Relaxed structures from a DFT study of Pd on Si's site paired with one Si vacancy in Pd2Si (P-62m)

They can include metastable forms and reference structures, such as a clean host or a free molecule. Learned potentials proposed many of the starting structures, and made any amorphous part.

A periodic cell (144 Pd and 72 Si atoms), relaxed in r2SCAN:
216
Lattice="6.4714 -11.2088 0 -6.4714 -11.2088 0 0 0 -21.0072" pbc="T T T"
Pd -0.692 -16.813 -19.257
Pd 1.964 -14.61 -19.257
Pd -1.272 -13.412 -19.257
Pd -3.927 -11.209 -19.257
Si 0 -11.209 -19.257
Pd 2.544 -11.209 -19.257
Pd -1.272 -9.005 -19.257
Pd 5.199 -9.005 -19.257
Pd -4.508 -7.808 -19.257
Pd 1.964 -7.808 -19.257
Si -3.236 -5.604 -19.257
Pd -0.692 -5.604 -19.257
Si 3.236 -5.604 -19.257
Pd 1.964 -3.401 -19.257
Pd -1.272 -2.203 -19.257
Si 0 0 -19.257
Si 0 -18.681 -17.506
Pd 1.52 -16.813 -17.506
Pd -2.378 -15.327 -17.506
Si 0 -14.945 -17.506
Si -3.236 -13.077 -17.506
Si 3.236 -13.077 -17.506
Pd 0.858 -12.695 -17.506
Pd -1.716 -11.209 -17.506
Pd 4.756 -11.209 -17.506
Pd -5.614 -9.723 -17.506
Pd 0.858 -9.723 -17.506
Si -3.236 -9.341 -17.506
Si 3.236 -9.341 -17.506
Si 0 -7.472 -17.506
Pd -2.378 -7.09 -17.506
Pd 4.094 -7.09 -17.506
Pd 1.52 -5.604 -17.506
Pd -2.378 -4.118 -17.506
Si 0 -3.736 -17.506
Pd 0.858 -1.486 -17.506
Pd -0.692 -16.813 -15.755
Pd 1.964 -14.61 -15.755
Pd -1.272 -13.412 -15.755
Pd -3.927 -11.209 -15.755
Si 0 -11.209 -15.755
Pd 2.544 -11.209 -15.755
Pd -1.272 -9.005 -15.755
Pd 5.199 -9.005 -15.755
Pd -4.508 -7.808 -15.755
Pd 1.964 -7.808 -15.755
Si -3.236 -5.604 -15.755
Pd -0.692 -5.604 -15.755
Si 3.236 -5.604 -15.755
Pd 1.964 -3.401 -15.755
Pd -1.272 -2.203 -15.755
Si 0 0 -15.755
Si 0 -18.681 -14.005
Pd 1.52 -16.813 -14.005
Pd -2.378 -15.327 -14.005
Si 0 -14.945 -14.005
Si -3.236 -13.077 -14.005
Si 3.236 -13.077 -14.005
Pd 0.858 -12.695 -14.005
Pd -1.716 -11.209 -14.005
Pd 4.756 -11.209 -14.005
Pd -5.614 -9.723 -14.005
Pd 0.858 -9.723 -14.005
Si -3.236 -9.341 -14.005
Si 3.236 -9.341 -14.005
Si 0 -7.472 -14.005
Pd -2.378 -7.09 -14.005
Pd 4.094 -7.09 -14.005
Pd 1.52 -5.604 -14.005
Pd -2.378 -4.118 -14.005
Si 0 -3.736 -14.005
Pd 0.858 -1.486 -14.005
Pd -0.692 -16.813 -12.254
Pd 1.964 -14.61 -12.254
Pd -1.272 -13.412 -12.254
Pd -3.927 -11.209 -12.254
Si 0 -11.209 -12.254
Pd 2.544 -11.209 -12.254
Pd -1.272 -9.005 -12.254
Pd 5.199 -9.005 -12.254
Pd -4.508 -7.808 -12.254
Pd 1.964 -7.808 -12.254
Si -3.236 -5.604 -12.254
Pd -0.692 -5.604 -12.254
Si 3.236 -5.604 -12.254
Pd 1.964 -3.401 -12.254
Pd -1.272 -2.203 -12.254
Si 0 0 -12.254
Si 0 -18.681 -10.504
Pd 1.52 -16.813 -10.504
Pd -2.378 -15.327 -10.504
Si 0 -14.945 -10.504
Si -3.236 -13.077 -10.504
Si 3.236 -13.077 -10.504
Pd 0.858 -12.695 -10.504
Pd -1.716 -11.209 -10.504
Pd 4.756 -11.209 -10.504
Pd -5.614 -9.723 -10.504
Pd 0.858 -9.723 -10.504
Si -3.236 -9.341 -10.504
Si 3.236 -9.341 -10.504
Si 0 -7.472 -10.504
Pd -2.378 -7.09 -10.504
Pd 4.094 -7.09 -10.504
Pd 1.52 -5.604 -10.504
Pd -2.378 -4.118 -10.504
Si 0 -3.736 -10.504
Pd 0.858 -1.486 -10.504
Pd -0.692 -16.813 -8.753
Pd 1.964 -14.61 -8.753
Pd -1.272 -13.412 -8.753
Pd -3.927 -11.209 -8.753
Si 0 -11.209 -8.753
Pd 2.544 -11.209 -8.753
Pd -1.272 -9.005 -8.753
Pd 5.199 -9.005 -8.753
Pd -4.508 -7.808 -8.753
Pd 1.964 -7.808 -8.753
Si -3.236 -5.604 -8.753
Pd -0.692 -5.604 -8.753
Si 3.236 -5.604 -8.753
Pd 1.964 -3.401 -8.753
Pd -1.272 -2.203 -8.753
Si 0 0 -8.753
Si 0 -18.681 -7.002
Pd 1.52 -16.813 -7.002
Pd -2.378 -15.327 -7.002
Si 0 -14.945 -7.002
Si -3.236 -13.077 -7.002
Si 3.236 -13.077 -7.002
Pd 0.858 -12.695 -7.002
Pd -1.716 -11.209 -7.002
Pd 4.756 -11.209 -7.002
Pd -5.614 -9.723 -7.002
Pd 0.858 -9.723 -7.002
Si -3.236 -9.341 -7.002
Si 3.236 -9.341 -7.002
Si 0 -7.472 -7.002
Pd -2.378 -7.09 -7.002
Pd 4.094 -7.09 -7.002
Pd 1.52 -5.604 -7.002
Pd -2.378 -4.118 -7.002
Si 0 -3.736 -7.002
Pd 0.858 -1.486 -7.002
Pd -0.692 -16.813 -5.252
Pd 1.964 -14.61 -5.252
Pd -1.272 -13.412 -5.252
Pd -3.927 -11.209 -5.252
Si 0 -11.209 -5.252
Pd 2.544 -11.209 -5.252
Pd -1.272 -9.005 -5.252
Pd 5.199 -9.005 -5.252
Pd -4.508 -7.808 -5.252
Pd 1.964 -7.808 -5.252
Si -3.236 -5.604 -5.252
Pd -0.692 -5.604 -5.252
Si 3.236 -5.604 -5.252
Pd 1.964 -3.401 -5.252
Pd -1.272 -2.203 -5.252
Si 0 0 -5.252
Si 0 -18.681 -3.501
Pd 1.52 -16.813 -3.501
Pd -2.378 -15.327 -3.501
Si 0 -14.945 -3.501
Si -3.236 -13.077 -3.501
Si 3.236 -13.077 -3.501
Pd 0.858 -12.695 -3.501
Pd -1.716 -11.209 -3.501
Pd 4.756 -11.209 -3.501
Pd -5.614 -9.723 -3.501
Pd 0.858 -9.723 -3.501
Si -3.236 -9.341 -3.501
Si 3.236 -9.341 -3.501
Si 0 -7.472 -3.501
Pd -2.378 -7.09 -3.501
Pd 4.094 -7.09 -3.501
Pd 1.52 -5.604 -3.501
Pd -2.378 -4.118 -3.501
Si 0 -3.736 -3.501
Pd 0.858 -1.486 -3.501
Pd -0.692 -16.813 -1.751
Pd 1.964 -14.61 -1.751
Pd -1.272 -13.412 -1.751
Pd -3.927 -11.209 -1.751
Si 0 -11.209 -1.751
Pd 2.544 -11.209 -1.751
Pd -1.272 -9.005 -1.751
Pd 5.199 -9.005 -1.751
Pd -4.508 -7.808 -1.751
Pd 1.964 -7.808 -1.751
Si -3.236 -5.604 -1.751
Pd -0.692 -5.604 -1.751
Si 3.236 -5.604 -1.751
Pd 1.964 -3.401 -1.751
Pd -1.272 -2.203 -1.751
Si 0 0 -1.751
Si 0 -18.681 0
Pd 1.52 -16.813 0
Pd -2.378 -15.327 0
Si 0 -14.945 0
Si -3.236 -13.077 0
Si 3.236 -13.077 0
Pd 0.858 -12.695 0
Pd -1.716 -11.209 0
Pd 4.756 -11.209 0
Pd -5.614 -9.723 0
Pd 0.858 -9.723 0
Si -3.236 -9.341 0
Si 3.236 -9.341 0
Si 0 -7.472 0
Pd -2.378 -7.09 0
Pd 4.094 -7.09 0
Pd 1.52 -5.604 0
Pd -2.378 -4.118 0
Si 0 -3.736 0
Pd 0.858 -1.486 0

A periodic cell (145 Pd and 70 Si atoms), relaxed in r2SCAN:
215
Lattice="6.4714 -11.2088 0 -6.4714 -11.2088 0 0 0 -21.0072" pbc="T T T"
Pd -2.361 -18.271 -20.989
Pd 1.501 -16.802 -21.004
Pd 4.775 -11.218 -20.987
Pd 0.833 -9.712 -20.989
Si 3.241 -9.332 -20.981
Si -3.228 -13.067 -20.844
Pd -1.276 -20.199 -19.275
Pd 1.95 -19 -19.266
Si -3.258 -16.766 -19.256
Pd 1.999 -14.588 -19.308
Pd -1.169 -13.495 -19.321
Si -6.412 -11.221 -19.26
Si -0.031 -11.231 -19.26
Pd 2.556 -11.195 -19.288
Pd -3.899 -11.054 -19.299
Pd 1.98 -7.827 -19.27
Pd -0.693 -5.655 -19.291
Si -3.23 -5.609 -19.282
Pd 1.805 -3.458 -19.312
Pd -1.142 -2.235 -19.25
Pd -0.729 -16.686 -19.234
Pd -1.346 -9.076 -19.212
Si -0.021 -14.939 -17.578
Si 3.269 -13.085 -17.58
Pd 0.893 -12.683 -17.577
Pd 4.782 -11.214 -17.557
Pd 1.503 -5.652 -17.551
Si 0.003 -3.72 -17.562
Pd 0.824 -20.906 -17.547
Si 0 -18.636 -17.546
Pd -2.376 -18.271 -17.538
Pd 1.532 -16.763 -17.53
Pd -2.493 -15.199 -17.473
Pd -5.469 -12.661 -17.453
Pd -1.756 -11.35 -17.462
Pd 0.869 -9.747 -17.527
Si -3.225 -9.337 -17.549
Si 3.249 -9.341 -17.521
Si -0.024 -7.503 -17.54
Pd -2.398 -7.075 -17.495
Pd -2.36 -4.131 -17.546
Si -3.238 -13.058 -16.49
Pd 1.863 -18.967 -15.776
Pd -0.693 -16.799 -15.816
Si 3.23 -16.769 -15.761
Pd 2.044 -14.52 -15.761
Pd 5.129 -13.389 -15.796
Si 0.015 -11.252 -15.764
Pd 2.569 -11.287 -15.802
Si -6.46 -11.201 -15.762
Pd -1.236 -8.989 -15.814
Pd 5.181 -9.015 -15.813
Pd 1.981 -7.81 -15.808
Si 3.214 -5.584 -15.765
Pd -0.941 -13.614 -15.747
Pd -3.886 -10.795 -15.729
Pd -0.686 -5.592 -15.74
Pd 1.632 -3.582 -15.74
Pd -3.229 -13.075 -14.166
Si 0.009 -18.643 -14.059
Pd -2.356 -18.323 -14.056
Pd 0.917 -9.722 -14.074
Si -0.032 -7.492 -14.101
Pd 0.784 -20.914 -13.983
Pd 1.51 -16.731 -14.031
Si 3.255 -13.076 -13.977
Pd 4.736 -11.178 -14.01
Si 3.257 -9.334 -14.049
Pd -2.439 -7.109 -14.046
Pd 1.533 -5.704 -13.956
Pd -2.361 -4.126 -13.96
Pd -2.344 -15.493 -13.921
Si -0.019 -14.911 -13.852
Pd 0.911 -12.643 -13.932
Pd -1.584 -11.071 -13.928
Si 0.002 -3.771 -13.871
Pd 0.674 -1.464 -13.943
Si -3.256 -9.348 -13.743
Pd 1.826 -18.953 -12.302
Pd -3.975 -11.141 -12.257
Pd -1.076 -8.813 -12.294
Pd -0.663 -16.977 -12.221
Pd 1.96 -14.609 -12.208
Pd -1.137 -13.424 -12.181
Pd 5.035 -13.339 -12.191
Si 6.436 -11.152 -12.204
Si 0.058 -11.13 -12.208
Pd 2.578 -11.101 -12.199
Pd 5.181 -8.994 -12.191
Pd 2.101 -7.917 -12.233
Si -3.255 -5.655 -12.229
Pd -0.725 -5.7 -12.236
Si 3.247 -5.701 -12.215
Pd 1.833 -3.516 -12.219
Si -3.21 -12.982 -10.758
Pd -2.416 -15.307 -10.554
Pd -1.714 -11.067 -10.576
Pd 0.858 -1.497 -10.563
Si 0.055 -18.73 -10.468
Pd 1.513 -16.801 -10.477
Si -0.017 -14.92 -10.471
Pd -5.528 -9.743 -10.464
Si -0.109 -7.493 -10.452
Pd -2.509 -7.18 -10.477
Pd 1.5 -5.702 -10.485
Pd -2.363 -4.153 -10.483
Si 0.012 -3.783 -10.511
Pd -2.342 -18.294 -10.399
Si 3.26 -13.081 -10.409
Pd 0.904 -12.662 -10.449
Pd 4.763 -11.189 -10.403
Pd 0.862 -9.691 -10.441
Si 3.253 -9.319 -10.412
Pd -1.386 -13.336 -8.81
Pd -3.871 -11.418 -8.754
Si -6.376 -11.231 -8.759
Si -0.074 -11.175 -8.765
Pd 1.884 -3.431 -8.765
Pd -1.187 -2.255 -8.762
Pd -1.164 -20.186 -8.696
Pd 1.812 -18.952 -8.666
Si -3.251 -16.767 -8.746
Pd -0.693 -16.672 -8.736
Pd 1.981 -14.612 -8.75
Pd 2.534 -11.17 -8.709
Pd -1.183 -8.929 -8.677
Pd 1.987 -7.823 -8.678
Si -3.25 -5.651 -8.748
Pd -0.714 -5.709 -8.737
Si -3.234 -9.355 -7.288
Si 3.233 -13.085 -7.052
Pd -2.34 -18.26 -7.01
Pd 1.511 -16.747 -6.962
Pd -2.422 -15.288 -6.997
Si -0.041 -14.915 -7.006
Si -3.244 -13.056 -6.978
Pd 0.823 -12.702 -7.05
Pd -1.717 -11.177 -6.972
Pd 4.775 -11.228 -7.041
Pd -5.549 -9.778 -6.974
Si 3.27 -9.331 -7.015
Pd -2.435 -7.109 -6.967
Pd 1.514 -5.615 -6.981
Pd -2.363 -4.131 -7.024
Si 0.003 -3.759 -6.985
Pd 0.842 -1.511 -6.96
Si 0.021 -18.679 -6.942
Pd 0.882 -9.746 -6.95
Si -0.015 -7.486 -6.938
Pd 2.566 -11.298 -5.267
Pd 5.195 -9.02 -5.289
Pd 2.022 -7.827 -5.262
Pd 1.881 -18.971 -5.237
Si -3.232 -16.803 -5.247
Si 3.229 -16.781 -5.242
Pd -0.701 -16.732 -5.245
Pd 2.029 -14.536 -5.247
Pd -1.264 -13.411 -5.24
Pd 5.162 -13.416 -5.242
Pd -3.918 -11.294 -5.21
Si 0.018 -11.238 -5.247
Si 6.457 -11.229 -5.247
Pd -1.254 -8.988 -5.236
Pd -0.708 -5.619 -5.248
Pd 1.935 -3.417 -5.215
Si -3.248 -9.351 -3.581
Pd 0.84 -20.927 -3.523
Si 0.016 -18.663 -3.504
Pd -2.345 -18.289 -3.522
Pd 1.514 -16.766 -3.499
Pd -2.401 -15.313 -3.488
Si -0.017 -14.92 -3.487
Si -3.248 -13.062 -3.454
Si 3.244 -13.077 -3.466
Pd 0.868 -12.689 -3.466
Pd -1.698 -11.206 -3.506
Pd 4.756 -11.203 -3.501
Pd 0.878 -9.731 -3.529
Si 3.25 -9.335 -3.531
Si -0.019 -7.497 -3.517
Pd -2.411 -7.098 -3.515
Pd 1.512 -5.653 -3.504
Pd -2.362 -4.126 -3.473
Si 0.007 -3.754 -3.495
Pd 0.836 -1.488 -3.48
Si -0.006 -22.395 -1.756
Pd 1.935 -18.998 -1.767
Pd -0.701 -16.784 -1.751
Pd -1.281 -13.408 -1.753
Si 0.009 -11.181 -1.757
Pd -3.918 -11.14 -1.784
Pd -1.27 -9.004 -1.771
Pd 2.037 -7.869 -1.759
Pd -0.701 -5.669 -1.757
Si 3.235 -5.627 -1.765
Pd 1.906 -3.437 -1.772
Pd 1.988 -14.604 -1.733
Pd 5.2 -13.4 -1.737
Pd 2.565 -11.14 -1.74
Pd 5.166 -9.002 -1.75
Si -3.243 -5.615 -1.745
Si -0.02 -14.924 -0.057
Si -3.247 -9.356 -0.053
Si 0.026 -3.738 -0.065
Pd 0.83 -20.907 -0.026
Si -0.006 -18.664 -0.01
Pd -2.434 -15.312 -0.02
Si 3.256 -13.075 -0.019
Pd -5.565 -12.658 -0.032
Pd 0.885 -12.667 -0.042
Pd -1.707 -11.228 -0.016
Si -0.018 -7.489 -0.015
Pd -2.396 -7.12 -0.005
Pd 1.52 -5.658 -0.039
Pd -2.346 -4.123 -0.009

A periodic cell (145 Pd and 70 Si atoms), relaxed in r2SCAN:
215
Lattice="6.4714 -11.2088 0 -6.4714 -11.2088 0 0 0 -21.0072" pbc="T T T"
Pd 1.513 -16.763 -20.997
Pd -2.411 -15.318 -20.987
Si -0.02 -14.919 -20.983
Si 3.249 -13.081 -20.969
Pd 0.876 -12.686 -20.971
Pd -1.699 -11.21 -20.995
Pd 4.755 -11.213 -21
Pd 1.514 -5.648 -21
Pd -2.345 -4.126 -20.979
Si 0.016 -3.753 -20.995
Pd 0.838 -1.491 -20.979
Si -3.249 -13.065 -20.925
Pd 1.934 -18.998 -19.286
Pd -0.707 -16.799 -19.254
Pd -1.259 -13.426 -19.264
Si 0.017 -11.179 -19.254
Si 6.456 -11.188 -19.254
Pd -3.918 -11.13 -19.29
Pd -1.264 -9.004 -19.262
Pd 5.162 -9.001 -19.259
Pd 2.027 -7.879 -19.254
Pd -0.702 -5.683 -19.256
Si -3.232 -5.613 -19.253
Si 3.229 -5.635 -19.259
Pd 1.886 -3.441 -19.261
Pd 2.022 -14.588 -19.238
Pd 5.193 -13.396 -19.211
Pd 2.565 -11.122 -19.233
Si -0.016 -14.93 -17.56
Si 0.021 -3.737 -17.557
Pd 0.843 -20.906 -17.542
Si 0.002 -18.658 -17.517
Pd -2.364 -18.286 -17.478
Pd 1.513 -16.801 -17.52
Pd -2.432 -15.31 -17.533
Si 3.269 -13.085 -17.485
Pd 0.879 -12.671 -17.55
Pd -5.552 -12.638 -17.524
Pd -1.717 -11.237 -17.529
Pd 4.775 -11.187 -17.459
Pd 0.823 -9.714 -17.452
Si -3.244 -9.361 -17.523
Si -0.041 -7.501 -17.496
Pd -2.423 -7.129 -17.505
Pd 1.51 -5.668 -17.539
Pd -2.34 -4.157 -17.489
Si 3.232 -9.332 -17.45
Si -3.235 -13.062 -17.227
Si -3.25 -16.766 -15.753
Pd -0.714 -16.711 -15.764
Pd 1.987 -14.594 -15.823
Pd -1.19 -13.484 -15.824
Pd 2.533 -11.246 -15.792
Pd 1.979 -7.803 -15.752
Si -3.252 -5.651 -15.754
Pd -0.694 -5.747 -15.765
Pd 1.816 -3.461 -15.835
Pd -1.167 -2.229 -15.804
Pd -1.185 -20.159 -15.738
Pd 1.882 -18.985 -15.736
Si -6.376 -11.183 -15.741
Si -0.075 -11.24 -15.736
Pd -3.871 -11 -15.746
Pd -1.386 -9.079 -15.69
Si -0.11 -14.924 -14.052
Si 3.253 -13.098 -14.091
Pd 0.861 -12.726 -14.061
Pd 4.763 -11.226 -14.098
Pd 0.904 -9.754 -14.052
Si 3.26 -9.335 -14.093
Pd -2.342 -4.123 -14.103
Si 0.011 -18.633 -13.988
Pd -2.364 -18.264 -14.017
Pd 1.499 -16.713 -14.016
Pd -2.508 -15.238 -14.024
Pd -5.53 -12.673 -14.037
Si -0.018 -7.496 -14.029
Pd 1.513 -5.614 -14.024
Si 0.055 -3.686 -14.035
Pd 0.858 -20.919 -13.937
Pd -1.714 -11.348 -13.923
Pd -2.418 -7.11 -13.946
Si -3.21 -9.435 -13.742
Pd 1.832 -18.899 -12.28
Si -3.256 -16.761 -12.272
Pd -0.726 -16.717 -12.265
Si 3.246 -16.715 -12.286
Pd 2.101 -14.499 -12.269
Pd 5.18 -13.421 -12.311
Si 0.059 -11.287 -12.293
Pd 2.577 -11.317 -12.303
Si 6.435 -11.263 -12.297
Pd 5.034 -9.077 -12.309
Pd -1.137 -8.992 -12.319
Pd 1.959 -7.806 -12.293
Pd -0.664 -5.44 -12.281
Pd -1.076 -13.604 -12.209
Pd -3.976 -11.276 -12.244
Pd 1.826 -3.463 -12.2
Si -3.257 -13.068 -10.758
Pd 0.673 -20.953 -10.557
Si 0.001 -18.645 -10.63
Pd -1.584 -11.346 -10.574
Pd 0.911 -9.774 -10.568
Si -0.019 -7.505 -10.648
Pd -2.344 -6.923 -10.579
Pd -2.362 -18.29 -10.54
Pd 1.533 -16.711 -10.545
Pd -2.44 -15.307 -10.456
Si 3.256 -13.082 -10.453
Pd 4.736 -11.238 -10.491
Si 3.255 -9.34 -10.523
Pd 1.509 -5.684 -10.47
Pd 0.782 -1.503 -10.518
Si -0.033 -14.924 -10.401
Pd 0.916 -12.695 -10.427
Pd -2.356 -4.093 -10.446
Si 0.008 -3.773 -10.443
Pd -3.229 -9.341 -10.338
Pd 1.633 -18.834 -8.761
Pd -0.687 -16.823 -8.761
Pd -3.887 -11.622 -8.773
Pd -0.942 -8.803 -8.755
Si 3.214 -16.83 -8.735
Pd 1.982 -14.604 -8.692
Pd -1.236 -13.428 -8.686
Pd 5.18 -13.402 -8.687
Si -6.462 -11.216 -8.739
Si 0.015 -11.165 -8.737
Pd 2.569 -11.131 -8.698
Pd 5.127 -9.028 -8.706
Pd 2.041 -7.894 -8.74
Pd -0.693 -5.614 -8.684
Si 3.23 -5.646 -8.74
Pd 1.864 -3.448 -8.725
Si -3.239 -9.358 -8.013
Pd -2.361 -18.285 -6.957
Pd 1.502 -16.764 -6.951
Pd -2.398 -15.341 -7.005
Si -0.024 -14.913 -6.96
Si -3.225 -13.079 -6.953
Si 3.248 -13.075 -6.978
Pd 0.868 -12.669 -6.972
Pd -1.757 -11.066 -7.039
Pd -5.47 -9.755 -7.05
Pd -2.494 -7.217 -7.029
Pd 1.532 -5.653 -6.97
Pd -2.377 -4.145 -6.961
Si 0 -3.78 -6.953
Pd 0.824 -1.51 -6.953
Si 0.003 -18.697 -6.941
Pd 4.781 -11.202 -6.943
Pd 0.892 -9.733 -6.925
Si 3.268 -9.332 -6.922
Si -0.022 -7.477 -6.925
Pd -1.141 -20.18 -5.251
Pd -1.349 -13.339 -5.289
Pd -0.729 -5.733 -5.267
Pd 1.805 -18.959 -5.189
Si -3.23 -16.808 -5.219
Pd -0.693 -16.765 -5.209
Pd 1.977 -14.591 -5.23
Pd -3.899 -11.361 -5.202
Si -6.412 -11.194 -5.241
Si -0.032 -11.184 -5.241
Pd 2.555 -11.219 -5.212
Pd -1.168 -8.921 -5.18
Pd 1.999 -7.829 -5.193
Si -3.259 -5.652 -5.245
Pd 1.951 -3.416 -5.235
Pd -1.276 -2.216 -5.225
Si -3.229 -9.349 -3.657
Pd -2.347 -18.294 -3.483
Pd 1.52 -16.759 -3.454
Pd -2.395 -15.297 -3.489
Si -0.018 -14.928 -3.478
Si 3.241 -13.084 -3.522
Pd 0.832 -12.704 -3.513
Pd -1.707 -11.187 -3.477
Pd 4.774 -11.197 -3.514
Pd -5.565 -9.758 -3.461
Pd 0.885 -9.749 -3.45
Si 3.256 -9.341 -3.473
Pd -2.434 -7.105 -3.472
Pd 1.501 -5.614 -3.497
Pd -2.361 -4.146 -3.514
Si -0.006 -3.752 -3.484
Pd 0.83 -1.508 -3.467
Si 0.026 -18.678 -3.428
Si -3.247 -13.06 -3.442
Si -0.021 -7.492 -3.437
Pd 2.564 -11.279 -1.754
Pd 5.201 -9.016 -1.755
Pd 1.986 -7.81 -1.759
Pd 1.905 -18.98 -1.72
Si 3.235 -16.789 -1.729
Pd -0.702 -16.749 -1.736
Pd 2.037 -14.546 -1.735
Pd -1.27 -13.413 -1.724
Pd 5.163 -13.413 -1.745
Pd -3.919 -11.277 -1.71
Si 0.009 -11.236 -1.737
Pd -1.28 -9.007 -1.739
Pd -0.7 -5.631 -1.742
Si 3.228 -5.592 -1.748
Pd 1.935 -3.419 -1.727
Si -0.007 -0.022 -1.737
Pd 0.838 -20.93 -0.012
Si 0.007 -18.663 0.002
Pd -2.363 -18.291 -0.02
Pd 0.868 -9.728 -0.028
Si -3.248 -9.354 -0.038
Si 3.244 -9.339 -0.027
Si -0.016 -7.495 -0.006
Pd -2.401 -7.102 -0.006
